Relaxed crystal structures

PtSn4 (Ccce), relaxed in PBE:
{"group": "Ccce", "origin": 2, "cell": {"a": 6.543, "b": 11.615, "c": 6.521}, "sites": [["Pt", "4a", 0, 0.25, 0.25], ["Sn", "16i", 0.1668, 0.125, 0.584]]}

PtSn2 (Fm-3m), relaxed in PBE:
{"group": "Fm-3m", "cell": {"a": 6.554}, "sites": [["Pt", "4a", 0, 0, 0], ["Sn", "8c", 0.25, 0.25, 0.25]]}

Pt2Sn3 (P63/mmc), relaxed in PBE:
{"group": "P6_3/mmc", "cell": {"a": 4.42, "c": 13.201}, "sites": [["Pt", "4f", "1/3", "2/3", 0.1432], ["Sn", "2b", 0, 0, 0.25], ["Sn", "4f", "1/3", "2/3", 0.9283]]}

Pt5Sn (Cmmm), relaxed in PBE:
{"group": "Cmmm", "cell": {"a": 4.063, "b": 12.002, "c": 4.025}, "sites": [["Sn", "2a", 0, 0, 0], ["Pt", "2c", 0.5, 0, 0.5], ["Pt", "4i", 0, 0.3352, 0], ["Pt", "4j", 0, 0.1686, 0.5]]}

Pt5Sn (P-3m1), relaxed in PBE:
{"group": "P-3m1", "cell": {"a": 5.674, "c": 7.047}, "sites": [["Pt", "1a", 0, 0, 0], ["Pt", "3e", 0.5, 0, 0], ["Sn", "2d", "1/3", "2/3", 0.3368], ["Pt", "6i", 0.8343, 0.1657, 0.3318]]}

Pt13Sn3 (Im-3m), relaxed in PBE:
{"group": "Im-3m", "cell": {"a": 8.076}, "sites": [["Pt", "2a", 0, 0, 0], ["Sn", "6b", 0, 0.5, 0.5], ["Pt", "24h", 0, 0.2493, 0.2493]]}

Pt5Sn2 (P4/mmm), relaxed in PBE:
{"group": "P4/mmm", "cell": {"a": 4.058, "c": 7.664}, "sites": [["Pt", "1a", 0, 0, 0], ["Sn", "1b", 0, 0, 0.5], ["Sn", "1c", 0.5, 0.5, 0], ["Pt", "4i", 0, 0.5, 0.2621]]}

Pt3Sn (I4/mmm), relaxed in PBE:
{"group": "I4/mmm", "cell": {"a": 4.051, "c": 16.4}, "sites": [["Pt", "4c", 0, 0.5, 0], ["Pt", "4d", 0, 0.5, 0.25], ["Pt", "4e", 0, 0, 0.3796], ["Sn", "4e", 0, 0, 0.1297]]}

Pt3Sn (I4/mmm), relaxed in PBE:
{"group": "I4/mmm", "cell": {"a": 4.04, "c": 41.171}, "sites": [["Sn", "2a", 0, 0, 0], ["Sn", "4e", 0, 0, 0.1002], ["Sn", "4e", 0, 0, 0.2029], ["Pt", "2b", 0, 0, 0.5], ["Pt", "4e", 0, 0, 0.4016], ["Pt", "4e", 0, 0, 0.3037], ["Pt", "8g", 0, 0.5, 0.0495], ["Pt", "8g", 0, 0.5, 0.1483], ["Pt", "4d", 0, 0.5, 0.25]]}

Pt5Sn (Cmmm), relaxed in PBE:
{"group": "Cmmm", "cell": {"a": 5.686, "b": 17.048, "c": 4.051}, "sites": [["Pt", "2a", 0, 0, 0], ["Pt", "2b", 0.5, 0, 0], ["Sn", "4i", 0, 0.3358, 0], ["Pt", "4i", 0, 0.1663, 0], ["Pt", "8q", 0.2466, 0.0827, 0.5], ["Pt", "4f", 0.25, 0.25, 0.5]]}

Pt4Sn (Cmmm), relaxed in PBE:
{"group": "Cmmm", "cell": {"a": 5.695, "b": 28.661, "c": 4.048}, "sites": [["Pt", "2a", 0, 0, 0], ["Pt", "2b", 0.5, 0, 0], ["Sn", "4i", 0, 0.4029, 0], ["Sn", "4i", 0, 0.1988, 0], ["Pt", "4i", 0, 0.0996, 0], ["Pt", "4i", 0, 0.3001, 0], ["Pt", "8q", 0.2459, 0.0493, 0.5], ["Pt", "8q", 0.252, 0.1495, 0.5], ["Pt", "4f", 0.25, 0.25, 0.5]]}
